Relaxed structures from a DFT study of Gd in place of Hf at the 180° domain wall on (010) in polar orthorhombic (Pca21) Hf0.5Zr0.5O2

They can include metastable forms and reference structures, such as a clean host or a free molecule. Learned potentials proposed many of the starting structures, and made any amorphous part.

The defect with the wall at one place (GdHf27O112Zr28, charge -1), relaxed in r2SCAN+rVV10:
168
Lattice="5.0629 5.2509 0 -5.0629 5.2509 0 0.001 0.0001 35.2089" pbc="T T T"
O -1.215 1.371 0.226
O -3.763 6.501 0.228
O 1.3 6.501 0.228
O -1.215 6.622 0.226
Hf 0.08 2.8 1.153
Zr -2.453 5.071 1.158
Zr 2.61 5.071 1.158
Hf 0.08 8.051 1.153
O -3.104 3.266 2.103
O 1.958 3.267 2.104
O -0.564 4.555 2.131
O -0.563 9.806 2.131
O -0.551 1.928 2.873
O -3.096 5.896 2.898
O 1.967 5.896 2.898
O -0.551 7.179 2.873
Zr -2.431 7.702 3.848
Zr 2.632 7.702 3.848
Hf 0.1 0.168 3.854
Hf 0.1 5.419 3.854
O -1.156 3.852 4.806
O -3.702 4.014 4.804
O 1.36 4.014 4.805
O -1.156 9.102 4.806
O -1.162 1.225 5.214
O -1.162 6.475 5.214
O -3.709 6.641 5.216
O 1.354 6.641 5.216
Hf 0.095 2.79 6.184
Zr -2.436 5.079 6.192
Zr 2.627 5.079 6.193
Hf 0.095 8.041 6.184
O -3.126 3.285 7.144
O 1.937 3.285 7.145
O -0.585 4.537 7.172
O -0.583 9.789 7.17
O -0.591 1.908 7.869
O -3.136 5.915 7.894
O 1.928 5.916 7.894
O -0.592 7.158 7.868
Hf 0.088 0.163 8.885
Hf 0.088 5.415 8.885
Zr -2.444 7.706 8.88
Zr 2.62 7.708 8.88
O -1.16 3.846 9.834
O -3.705 4.022 9.827
O 1.356 4.023 9.829
O -1.161 9.095 9.827
O -1.175 1.224 10.228
O 1.341 1.393 10.235
O -1.175 6.471 10.229
O 1.342 6.645 10.231
Hf 0.087 2.791 11.219
Zr -2.445 5.08 11.232
Zr 2.622 5.081 11.228
Hf 0.087 8.043 11.219
O -3.133 3.28 12.164
O 1.931 3.283 12.162
O -0.594 4.536 12.201
O -0.579 9.802 12.175
O -0.604 1.907 12.893
O -3.151 5.907 12.928
O 1.906 5.918 12.917
O -0.616 7.149 12.883
Hf 0.061 0.158 13.927
Hf 0.07 5.425 13.919
Zr -2.474 7.702 13.913
Zr 2.605 7.708 13.917
O 1.33 4.011 14.845
O -1.195 9.102 14.777
O -1.186 3.863 14.863
O -3.73 4.005 14.859
O 3.861 6.489 15.245
O 1.32 1.378 15.287
O -1.19 6.503 15.267
O 1.327 6.645 15.262
Hf 0.064 8.056 16.239
Hf 0.071 2.807 16.255
Zr -2.441 5.081 16.264
Zr 2.586 5.071 16.253
O -0.674 9.779 17.072
O 1.902 3.29 17.226
O -0.548 4.608 17.192
O -3.193 3.348 17.258
O -0.675 2.023 17.91
O 1.954 5.918 17.996
O -2.943 5.955 17.981
O -0.516 7.234 18.004
Gd 0.09 0.122 18.934
Hf 0.088 5.426 18.958
Zr -2.427 7.712 18.976
Zr 2.611 7.71 18.981
O -1.142 3.888 19.916
O 1.352 4.02 19.935
O -3.644 3.93 20.032
O -1.204 9.036 20.045
O -1.21 1.327 20.445
O -1.138 6.466 20.353
O 1.343 6.598 20.361
O -3.646 6.679 20.411
Hf 0.099 2.799 21.297
Zr -2.417 5.08 21.313
Zr 2.634 5.08 21.317
Hf 0.118 8.023 21.325
O -3.089 3.274 22.331
O 1.954 3.3 22.313
O -0.551 4.555 22.307
O -0.531 9.814 22.311
O -0.521 1.949 23.083
O -3.075 5.889 23.095
O 1.975 5.895 23.091
O -0.554 7.18 23.065
Hf 0.107 0.178 24.009
Hf 0.101 5.425 24.014
Zr -2.441 7.699 24.002
Zr 2.641 7.696 24.016
O -3.734 3.882 24.979
O 1.326 3.885 24.977
O -1.186 3.995 24.974
O -1.189 9.242 24.966
O -1.153 1.241 25.43
O -1.156 6.497 25.423
O -3.703 6.629 25.423
O 1.357 6.624 25.419
Hf 0.06 2.801 26.326
Zr -2.472 5.076 26.327
Zr 2.594 5.071 26.326
Hf 0.058 8.052 26.321
O -1.822 3.269 27.297
O -4.364 4.554 27.328
O 0.701 4.552 27.329
O -1.822 8.52 27.296
O 0.676 1.933 28.072
O -1.844 5.893 28.097
O 3.219 5.892 28.097
O 0.676 7.184 28.07
Hf 0.026 0.17 29.026
Hf 0.026 5.422 29.026
Zr -2.505 7.701 29.017
Zr 2.558 7.7 29.016
O 1.29 3.858 29.997
O -1.227 4.007 29.993
O 3.836 4.007 29.993
O 1.289 9.109 29.997
O -1.237 1.384 30.418
O -3.783 6.482 30.415
O 1.279 6.483 30.415
O -1.237 6.635 30.418
Hf 0.025 2.795 31.351
Zr -2.506 5.076 31.356
Zr 2.557 5.076 31.356
Hf 0.025 8.046 31.351
O -1.845 3.271 32.315
O -4.39 4.554 32.339
O 0.673 4.554 32.339
O -1.845 8.522 32.315
O 0.678 1.933 33.085
O -1.843 5.89 33.113
O 3.219 5.89 33.113
O 0.679 7.184 33.085
Zr -2.491 7.696 34.047
Zr 2.572 7.696 34.047
Hf 0.038 0.175 34.053
Hf 0.038 5.426 34.054
O -1.183 3.876 34.986
O -3.731 3.996 34.988
O 1.332 3.996 34.989
O -1.183 9.127 34.986
